Relaxed surfaces of O9Ti4Na2 (P-3c1)

Miller indices refer to the conventional cell with roughly a = 5.1 Å, c = 15.1 Å. A slab's termination, or an adsorbate's site, needn't be the most stable one. Unless it was free, the lattice is the bulk crystal's, which may come from another functional.

A (0001) slab (4 Na, 18 O and 8 Ti atoms), relaxed in r2SCAN:
30
Lattice="5.1495 0 0 -2.5747 4.4596 0 0 0 28.8769" pbc="T T F"
Na 2.575 1.487 7.677
O 0.552 1.539 8.503
O -1.517 3.212 8.503
O 0.966 4.168 8.503
Ti 0 0 9.315
Ti 0 2.973 9.58
O 1.601 0.01 10.71
O 4.341 1.382 10.71
O 1.783 3.068 10.71
Ti 2.575 1.487 11.787
Ti 0 0 12.168
O 3.515 0.282 12.921
O 1.061 1.274 12.921
O 3.148 2.903 12.921
Na 0 2.973 14.024
Na 2.575 1.487 14.853
O -0.573 1.556 15.956
O 1.513 3.185 15.956
O -0.94 4.178 15.956
Ti 0 0 16.709
Ti 0 2.973 17.09
O 0.792 1.391 18.166
O -1.766 3.078 18.166
O 0.974 4.45 18.166
Ti 2.575 1.487 19.297
Ti 0 0 19.562
O 1.609 0.292 20.374
O 4.092 1.247 20.374
O 2.023 2.92 20.374
Na 0 2.973 21.2

A (10-12) slab (12 Na, 54 O and 24 Ti atoms), relaxed in r2SCAN:
90
Lattice="5.1495 0 0 0 17.3522 0 0 0 25.1873" pbc="T T F"
O 0.729 4.07 7.106
O 1.846 12.746 7.106
Na 2.608 5.337 7.632
Na 5.116 14.013 7.632
O 1.846 1.573 7.813
O 1.738 7.604 7.827
O 0.729 10.249 7.813
O 0.837 16.28 7.827
Ti 0.309 2.78 8.089
Ti 2.266 11.457 8.089
Ti 0.277 8.461 8.319
Ti 2.298 17.137 8.319
O 4.205 7.068 8.569
O 3.519 15.744 8.569
O 4.138 0.903 8.848
O 3.79 3.597 8.763
O 3.586 9.579 8.848
O 3.934 12.273 8.763
Ti 2.78 2.316 9.459
Ti 2.797 7.892 9.453
Ti 4.945 10.993 9.459
Ti 4.927 16.568 9.453
Na 0.061 5.321 9.613
Na 2.514 13.997 9.613
O 1.145 3.177 9.69
O 1.43 11.853 9.69
O 1.664 0.047 10.024
O 0.911 8.723 10.024
O 2.139 6.151 10.067
O 0.435 14.828 10.067
O 3.16 1.972 11.23
O 4.564 10.648 11.23
O 3.462 7.965 11.362
O 4.262 16.641 11.362
Na 0.039 2.978 11.705
O 4.267 5.273 11.693
Na 2.535 11.654 11.705
O 3.457 13.949 11.693
Ti 2.605 6.074 11.794
Ti 5.119 14.75 11.794
Ti 2.526 0.328 11.911
Ti 0.049 9.004 11.911
O 1.569 4.742 12.548
O 1.006 13.418 12.548
O 1.006 1.149 12.639
O 1.075 7.283 12.594
O 1.569 9.825 12.639
O 1.5 15.96 12.594
Ti 0.049 5.563 13.276
Ti 2.526 14.239 13.276
Ti 2.605 8.493 13.394
Ti 5.119 17.169 13.394
O 3.457 0.618 13.494
Na 2.535 2.913 13.482
O 4.267 9.294 13.494
Na 0.039 11.589 13.482
O 3.462 6.602 13.826
O 4.262 15.278 13.826
O 4.564 3.919 13.957
O 3.16 12.595 13.957
O 2.139 8.416 15.12
O 0.435 17.092 15.12
O 0.911 5.844 15.164
O 1.664 14.52 15.164
O 1.43 2.714 15.498
O 1.145 11.39 15.498
Na 2.514 0.57 15.574
Na 0.061 9.246 15.574
Ti 4.945 3.574 15.728
Ti 2.797 6.675 15.734
Ti 2.78 12.25 15.728
Ti 4.927 15.351 15.734
O 3.586 4.988 16.339
O 4.138 13.664 16.339
O 3.934 2.294 16.424
O 3.79 10.97 16.424
O 4.205 7.499 16.618
O 3.519 16.175 16.618
Ti 0.277 6.106 16.868
Ti 2.298 14.782 16.868
Ti 2.266 3.11 17.098
Ti 0.309 11.786 17.098
O 0.729 4.318 17.374
O 1.738 6.963 17.361
O 1.846 12.994 17.374
O 0.837 15.639 17.361
Na 5.116 0.554 17.556
Na 2.608 9.23 17.556
O 1.846 1.82 18.082
O 0.729 10.497 18.082

A (01-12) slab (12 Na, 54 O and 24 Ti atoms), relaxed in r2SCAN:
90
Lattice="5.1495 0 0 0 17.3522 0 0 0 26.9207" pbc="T T F"
O 1.085 4.224 7.358
O 1.49 12.9 7.358
Ti 2.616 3.601 8.165
Ti 5.108 12.277 8.165
O 3.508 5.136 8.26
O 4.216 13.812 8.26
O 4.2 2.676 8.535
O 3.524 11.352 8.535
Ti 0.027 4.474 8.866
Ti 2.548 13.15 8.866
Na 2.541 6.895 9.235
Na 0.033 15.571 9.235
O 0.533 0.377 9.426
O 2.042 9.053 9.426
O 1.593 3.291 9.662
O 0.981 11.967 9.662
O 0.582 5.927 9.77
O 1.992 14.603 9.77
Ti 5.14 1.812 10.162
Na 0.057 8.273 10.19
Ti 2.585 10.488 10.162
Na 2.518 16.949 10.19
O 4.358 4.016 10.828
O 3.366 12.693 10.828
O 3.52 1.448 10.966
O 4.204 10.124 10.966
O 3.635 6.719 11.228
O 4.089 15.395 11.228
Ti 2.554 2.955 11.559
Ti 5.091 5.568 11.637
Ti 0.02 11.631 11.559
Ti 2.633 14.244 11.637
O 1.05 1.952 11.766
O 1.524 10.628 11.766
O 0.941 7.246 12.06
O 1.634 15.922 12.06
O 1.771 4.784 12.291
O 0.804 13.46 12.291
Ti 2.517 6.702 12.674
Ti 0.058 15.378 12.674
Na 2.563 0.366 13.124
Na 0.012 9.042 13.124
O 3.118 2.769 13.296
O 4.606 11.445 13.296
O 4.217 5.484 13.46
O 3.507 14.16 13.46
O 3.118 8.199 13.624
O 4.606 16.875 13.624
Na 0.012 1.927 13.797
Na 2.563 10.603 13.797
Ti 2.517 4.266 14.247
Ti 0.058 12.942 14.247
O 1.771 6.185 14.63
O 0.804 14.861 14.63
O 0.941 3.722 14.861
O 1.634 12.398 14.861
O 1.524 0.34 15.155
O 1.05 9.017 15.155
Ti 5.091 5.4 15.283
Ti 2.633 14.077 15.283
Ti 2.554 8.013 15.362
Ti 0.02 16.689 15.362
O 3.635 4.25 15.693
O 4.089 12.926 15.693
O 4.204 0.844 15.954
O 3.52 9.52 15.954
O 4.358 6.952 16.092
O 3.366 15.628 16.092
Na 0.057 2.695 16.731
Na 2.518 11.371 16.731
Ti 2.585 0.48 16.759
Ti 5.14 9.156 16.759
O 0.582 5.041 17.151
O 1.992 13.717 17.151
O 1.593 7.677 17.259
O 0.981 16.353 17.259
O 2.042 1.916 17.495
O 0.533 10.592 17.495
Na 2.541 4.073 17.685
Na 0.033 12.749 17.685
Ti 0.027 6.495 18.055
Ti 2.548 15.171 18.055
O 4.2 8.293 18.386
O 3.524 16.969 18.386
O 3.508 5.832 18.66
O 4.216 14.509 18.66
Ti 2.616 7.368 18.756
Ti 5.108 16.044 18.756
O 1.085 6.745 19.563
O 1.49 15.421 19.563

A (11-23) slab (20 Na, 90 O and 40 Ti atoms), relaxed in r2SCAN:
150
Lattice="8.9192 0 0 4.4596 16.7693 0 0 0 26.0917" pbc="T T F"
O 4.758 10.266 6.909
Ti 4.288 2.91 7.546
Ti 3.383 9.239 7.617
O 4.019 1.123 7.713
Na 10.262 14.729 7.675
O 7.393 11.748 7.813
O 3.438 7.433 7.926
O 10.63 9.868 7.881
O 10.114 12.565 7.998
O 3.174 3.943 8.22
Na 7.389 5.046 8.155
O 8.826 7.018 8.231
O 5.971 15.574 8.157
O 5.859 3.203 8.322
Ti 6.096 10.543 8.278
Ti 9.206 11.166 8.285
O 7.748 1.239 8.503
O 9.243 3.938 8.519
Na 1.744 5.785 8.485
O 1.401 1.231 8.591
O 7.339 9.318 8.602
Ti 2.856 0.007 8.693
O 6.084 6.865 8.693
O 8.511 15.299 8.844
Ti 4.458 16.489 8.757
O 12.107 15.226 8.894
O 4.451 9.32 9.119
Na 6.668 13.589 9.085
Ti 9.119 2.513 9.387
Ti 7.781 7.632 9.372
Na 11.936 12.812 9.403
Ti 4.609 7.38 9.475
Ti 6.303 1.838 9.675
O 5.643 11.322 9.985
O 9.228 10.932 10.111
O 7.684 5.976 10.513
O 3.071 0.099 10.585
O 5.944 0.118 10.591
O 7.502 2.759 10.554
Na 3.007 3.892 10.562
O 4.126 6.001 10.592
O 4.538 16.691 10.591
O 11.81 10.951 10.732
Ti 8.845 15.183 10.661
O 4.816 2.428 10.766
O 10.438 14.239 10.769
Ti 10.361 9.643 10.897
Ti 4.489 10.13 10.899
Ti 11.849 15.43 10.93
O 1.296 2.447 10.962
Na 5.936 4.641 11.01
O 10.464 5.855 10.993
O 8.966 8.234 11.008
O 2.92 8.344 11.019
O 5.65 8.325 11.051
O 4.185 14.01 11.115
O 7.641 14.006 11.181
Na 7.407 11.663 11.581
Ti 1.47 0.843 11.797
Ti 8.839 6.283 11.787
Ti 2.925 6.626 11.922
Ti 4.527 1.033 11.956
Na 10.43 12.408 12.079
O 10.087 10.052 12.602
O 4.753 10.04 12.704
O 8.91 15.767 12.666
O 2.953 1.455 12.804
O 3.18 4.878 12.84
O 11.985 15.639 12.831
Na 7.46 2.645 12.856
O 8.621 4.834 12.945
Ti 5.875 8.486 12.89
Ti 4.617 14.055 12.862
O 7.306 9.806 12.961
O 5.854 15.623 12.96
O 9.218 1.262 13.146
O 7.525 7.242 13.132
O 6.073 13.059 13.13
Na 1.459 3.45 13.235
Ti 8.761 8.81 13.23
Ti 7.504 14.379 13.201
O 5.739 1.217 13.252
O 5.967 4.641 13.288
O 10.313 7.226 13.26
O 4.469 7.098 13.426
O 8.625 12.825 13.388
O 12.211 12.813 13.489
Na 2.949 10.457 14.013
Ti 4.393 5.062 14.136
Ti 10.454 16.239 14.169
Ti 7.449 5.253 14.294
Ti 4.54 16.582 14.305
Na 5.972 11.202 14.511
O 5.737 8.858 14.911
O 9.194 8.855 14.977
O 7.729 14.54 15.041
O 7.375 0.241 15.099
Na 2.983 1.455 15.081
O 7.623 3.649 15.13
O 10.459 14.52 15.073
O 4.413 14.631 15.083
Ti 10.449 7.435 15.162
Ti 8.889 12.734 15.192
Ti 11.937 13.222 15.195
O 4.103 3.667 15.326
O 2.941 8.626 15.323
Ti 4.533 7.682 15.43
O 10.488 11.914 15.36
O 4.793 0.095 15.5
Na 5.912 2.204 15.529
O 1.417 3.336 15.537
O 2.975 5.978 15.501
O 5.848 5.997 15.507
O 8.841 6.174 15.501
O 1.235 0.12 15.579
O 4.15 11.933 15.981
O 7.736 11.543 16.107
Ti 2.616 4.258 16.416
Ti 8.77 15.485 16.617
Ti 8.719 3.583 16.705
Na 10.362 10.053 16.689
Ti 5.598 15.233 16.719
Na 6.71 9.276 17.006
O 8.928 13.545 16.973
O 4.867 7.566 17.248
O 10.191 7.638 17.198
Ti 8.921 6.376 17.335
Ti 6.063 6.088 17.399
O 7.295 16 17.399
O 7.518 4.864 17.501
O 6.04 13.547 17.49
Na 7.175 0.311 17.607
O 8.595 2.158 17.573
O 10.091 4.857 17.589
O 3.06 2.893 17.769
Ti 4.173 11.699 17.806
Ti 7.282 12.322 17.814
Na 1.53 1.049 17.937
O 5.745 2.152 17.872
O 7.407 7.291 17.934
O 4.553 15.847 17.861
O 3.265 10.299 18.093
O 11.667 12.997 18.211
O 9.94 15.432 18.166
O 5.986 11.117 18.278
O 4.9 4.973 18.378
Na 3.117 8.136 18.417
Ti 4.631 3.186 18.546
Ti 9.996 13.626 18.475
O 8.621 12.599 19.182

A (10-13) slab (16 Na, 72 O and 32 Ti atoms), relaxed in r2SCAN with the first 48 atoms held:
120
Lattice="5.1495 0 0 2.5747 20.0135 0 0 0 28.9528" pbc="T T F"
Na 2.575 4.233 11.989
Na 5.149 15.353 11.989
O 6.748 19.8 11.989
O 1.634 6.476 12.385
Ti 2.575 18.009 12.378
O 3.636 2.276 12.513
O 5.949 9.228 12.618
Ti 5.149 7.23 12.683
O 3.148 16.221 12.676
Ti 2.575 0.859 12.953
O 2.002 11.881 12.96
O 4.35 18.874 13.018
O 4.088 5.813 13.123
O 0.94 1.613 13.251
Ti 2.575 10.093 13.258
Na 5.149 3.855 13.647
O 3.551 8.302 13.647
Na 5.149 12.75 13.647
Ti 2.575 6.511 14.036
O 6.09 14.992 14.043
O 4.088 10.792 14.172
O 2.002 4.724 14.334
Ti 2.575 15.746 14.341
O 6.925 17.744 14.276
O 3.148 0.383 14.619
Ti 5.149 9.375 14.611
O 5.949 7.377 14.677
O 3.636 14.329 14.781
O 1.634 10.129 14.909
Ti 5.149 18.61 14.917
Na 5.149 1.252 15.305
Na 2.575 12.371 15.306
O 4.173 16.819 15.306
O 4.209 3.495 15.702
Ti 5.149 15.028 15.694
O 3.636 19.308 15.83
O 3.374 6.247 15.934
Ti 2.575 4.249 16
O 5.722 13.24 15.993
O 4.577 8.9 16.277
O 6.925 15.893 16.335
Ti 2.575 17.891 16.27
O 1.513 2.832 16.44
Ti 5.149 7.112 16.575
O 6.09 18.645 16.568
Na 2.575 0.874 16.964
O 0.976 5.321 16.964
Na 2.575 9.768 16.964
O 3.464 1.101 7.375
O 3.254 6.184 7.653
O 4.445 3.661 7.886
O 0.963 0.37 7.998
Ti 4.954 1.826 8.03
Ti 2.87 4.726 8.396
Na 5.163 7.284 8.369
O 1.59 2.786 8.73
Na 2.558 18.573 8.733
Ti 2.434 0.941 8.914
O 4.26 9.494 9.031
O 1.212 5.437 9.229
O 4.455 14.642 9.266
O 5.63 19.174 9.304
O 3.292 12.086 9.498
Ti 5.355 4.046 9.65
O 4.308 1.707 9.746
O 1.582 8.828 9.655
Ti 2.788 10.253 9.655
O 3.713 4.83 10.043
Ti 4.851 13.185 10.003
Na 2.674 15.679 10.339
Na 2.614 6.922 10.372
O 6.135 11.254 10.383
Ti 5.304 9.439 10.664
O 3.515 17.942 10.708
O 6.509 13.882 10.847
O 1.732 0.682 10.949
O 4.673 7.686 10.98
Ti 5.147 18.747 10.992
O 0.617 3.353 11.304
Ti 2.37 12.492 11.273
O 3.412 10.201 11.392
O 6.224 17.316 11.429
Ti 5.171 1.588 11.612
O 4.005 13.314 11.643
Ti 5.128 3.52 17.341
O 3.719 11.807 17.31
O 1.5 7.805 17.524
O 4.532 1.755 17.649
O 4.312 14.92 17.56
Ti 5.355 12.629 17.68
O 3.417 4.425 18.004
Ti 2.577 6.374 17.961
O 3.051 17.435 17.973
O 6.365 11.239 18.106
O 4.209 7.179 18.245
Ti 2.42 15.682 18.289
Na 5.05 9.442 18.614
O 6.738 13.867 18.57
Na 5.11 18.199 18.58
O 1.436 0.278 18.91
Ti 2.873 11.936 18.95
O 0.841 3.4 19.207
Ti 4.944 1.061 19.303
Ti 4.937 14.868 19.298
O 6.143 16.293 19.297
O 4.432 13.035 19.455
O 2.094 5.947 19.649
O 3.269 10.479 19.687
O 6.513 19.684 19.724
O 3.464 15.627 19.921
Ti 2.715 4.167 20.039
O 3.559 2.322 20.223
Na 5.166 6.548 20.22
Ti 2.279 0.381 20.557
Na 2.562 17.837 20.584
Ti 5.345 3.282 20.923
O 4.186 4.738 20.955
O 0.705 1.446 21.067
O 4.47 18.937 21.3
O 1.685 4.006 21.578

A (01-13) slab (16 Na, 72 O and 32 Ti atoms), relaxed in r2SCAN:
120
Lattice="5.1495 0 0 -2.5747 20.0135 0 0 0 31.2681" pbc="T T F"
O 3.628 6.369 7.407
O 0.9 7.473 8.138
Ti 0.011 5.936 8.317
O 1.593 5.085 8.845
Ti 2.565 6.904 8.851
Na -0.031 9.373 8.91
O 1.497 17.778 9.037
O 3.179 8.483 9.459
O -0.928 18.87 9.745
O 4.147 5.888 9.847
Ti -0.037 17.345 9.944
O 3.079 2.981 10.166
Na 2.604 0.796 10.36
O -1.612 16.484 10.477
Ti 2.555 18.338 10.479
Ti 2.547 4.537 10.615
O 1.763 6.85 10.834
O 1.083 9.621 10.776
Na -0.063 2.346 11.021
O 1.99 19.943 11.047
Ti 2.537 8.576 11.291
O 0.927 4.331 11.465
O 3.569 10.226 11.452
O 0.991 17.309 11.474
Ti -0.037 5.939 11.757
O 2.095 14.359 11.831
Na 2.539 12.113 12.082
O 3.614 4.983 12.159
O -0.782 7.844 12.162
Ti -0.02 9.82 12.225
Ti 2.604 15.936 12.232
O 1.503 1.013 12.335
O -1.784 18.274 12.452
Na 0.078 13.81 12.739
O 0.543 11.454 12.882
Ti -2.515 19.964 12.962
O 4.204 1.655 13.06
O -0.935 15.773 13.106
O 1.616 8.759 13.183
Ti 0.05 17.361 13.38
O 0.551 6.038 13.518
Na 0.019 3.623 13.694
O 0.807 19.288 13.746
Ti 2.608 1.275 13.774
O 1.536 16.4 13.783
Ti -0.011 7.682 14.137
O -1.542 12.484 14.088
Na 2.601 5.276 14.201
O -0.793 9.675 14.223
O 2.019 2.872 14.465
O 0.969 0.185 14.746
Ti -0.02 11.505 14.686
O 0.911 13.178 14.843
O 3.512 7.294 14.855
Ti 2.559 8.933 15.002
O -0.531 17.506 15.135
O 1.759 10.808 15.473
Ti 2.536 12.774 15.53
Na 0.004 15.162 15.487
O 1.051 7.957 15.596
O 4.098 3.968 15.672
Ti 0.039 19.165 15.738
O 3.391 1.117 15.795
Na 2.571 16.776 15.781
O 3.106 14.433 16.133
Ti 2.59 2.992 16.266
O 1.637 4.631 16.413
O 1.664 18.76 16.425
O -0.969 11.74 16.522
Ti 0.02 0.42 16.582
O 3.13 9.052 16.803
O 0.793 2.249 17.045
Ti 0.011 4.243 17.131
Na 2.548 6.649 17.067
O -1.033 19.454 17.18
Ti 2.541 10.65 17.494
O 1.768 12.65 17.522
O 1.039 15.539 17.485
Na -0.019 8.301 17.574
O -0.551 5.886 17.75
Ti 2.525 14.577 17.889
O 3.533 3.166 18.085
O 0.946 10.269 18.208
O -1.64 16.165 18.162
Ti -0.059 11.975 18.306
O 4.607 0.471 18.386
Na 2.497 18.128 18.529
O -0.791 13.665 18.816
O 3.646 10.912 18.933
Ti 0.02 2.105 19.043
Ti -0.029 16.002 19.036
O 0.782 4.081 19.106
O 1.536 6.941 19.109
Na 0.035 19.826 19.186
O 0.48 17.58 19.437
Ti 0.037 5.986 19.511
O 1.58 1.699 19.816
O -0.927 7.593 19.803
O 1.583 14.629 19.795
Ti 2.613 3.349 19.977
Na 0.063 9.579 20.247
O 0.584 11.995 20.221
O 3.386 5.075 20.434
O 4.067 2.304 20.492
Ti 2.602 7.388 20.653
Ti 0.02 13.6 20.789
O -0.963 15.454 20.791
Na 2.545 11.129 20.908
O 2.07 8.944 21.102
Ti 2.611 14.593 21.324
O 1.002 6.036 21.421
O -1.646 13.068 21.523
O 1.971 3.442 21.809
O 1.078 14.161 22.232
Na 0.031 2.551 22.358
Ti 2.585 5.021 22.417
O 3.556 6.84 22.423
Ti -0.011 5.989 22.951
O 4.249 4.452 23.13
O 1.522 5.556 23.861

A (10-10) slab (12 Na, 54 O and 24 Ti atoms), relaxed in r2SCAN:
90
Lattice="5.1495 0 0 0 14.8845 0 0 0 28.1988" pbc="T T F"
O 3.501 3.408 7.355
O 1.449 9.138 7.518
O 3.481 11.024 7.596
Ti 4.99 10 7.848
O 1.245 2.249 7.947
Ti 0.015 3.611 7.931
Na 2.32 13.202 8.363
O 0.566 5.212 8.641
O 4.042 8.811 8.735
Na 2.369 6.864 8.868
Ti 2.442 10.011 8.852
O 4.488 13.508 8.852
Ti 2.674 2.712 9.033
O 0.777 11.075 9.017
O 4.557 3.142 9.583
Na 0.032 0.599 10.096
Ti 4.899 12.486 10.136
O 2.86 1.312 10.171
O 1.977 8.844 10.316
O 3.226 11.197 10.444
O 1.962 3.667 10.489
Ti 0.017 4.792 10.499
O 3.714 5.891 10.506
Na 5.068 7.865 10.496
O 1.406 13.384 10.522
O 1.077 5.987 11.444
O 4.059 13.425 11.558
Ti 2.468 2.201 11.843
Ti 2.512 9.716 11.84
Ti 2.45 12.634 11.79
O 4.265 3.853 12.004
Ti 2.677 5.16 11.961
O 0.997 11.123 12.014
O 0.882 1.502 12.12
O 4.182 9.005 12.151
O 3.611 1.538 13.118
O 1.496 8.925 13.137
O 1.804 3.739 13.172
Ti 0.012 10.136 13.279
O 3.392 11.174 13.283
Na 5.107 14.472 13.275
Ti 5.087 2.671 13.445
O 3.15 6.008 13.418
Na 0.046 7.03 13.357
O 1.951 13.346 13.432
O 0.624 1.538 14.767
Na 2.529 7.855 14.841
O 4.574 8.877 14.781
Ti 2.637 12.214 14.754
Na 2.617 0.412 14.924
O 4.332 3.711 14.915
Ti 2.563 4.748 14.92
O 0.771 11.145 15.027
O 1.079 5.959 15.062
O 4.114 13.347 15.081
O 3.543 5.879 16.047
O 1.693 13.382 16.079
O 1.578 3.761 16.185
Ti 5.048 9.724 16.238
O 3.459 11.031 16.195
Ti 0.125 2.251 16.409
Ti 0.062 5.168 16.359
Ti 0.107 12.683 16.355
O 3.666 1.459 16.641
O 1.498 8.898 16.755
O 1.169 1.5 17.677
Na 2.656 7.02 17.703
O 4.011 8.994 17.693
Ti 2.558 10.092 17.7
O 0.613 11.218 17.71
O 4.498 3.688 17.755
O 0.598 6.04 17.882
O 4.864 13.573 18.028
Ti 2.825 2.398 18.063
Na 2.543 14.286 18.102
O 3.167 11.743 18.616
O 1.798 3.809 19.182
Ti 5.05 12.173 19.166
O 3.237 1.377 19.347
Ti 0.132 4.873 19.347
Na 0.206 8.02 19.33
O 3.682 6.074 19.464
O 2.008 9.673 19.557
Na 0.254 1.682 19.835
Ti 2.56 11.274 20.268
O 1.33 12.636 20.252
Ti 2.734 4.885 20.351
O 4.243 3.861 20.603
O 1.126 5.746 20.681
O 4.224 11.477 20.844
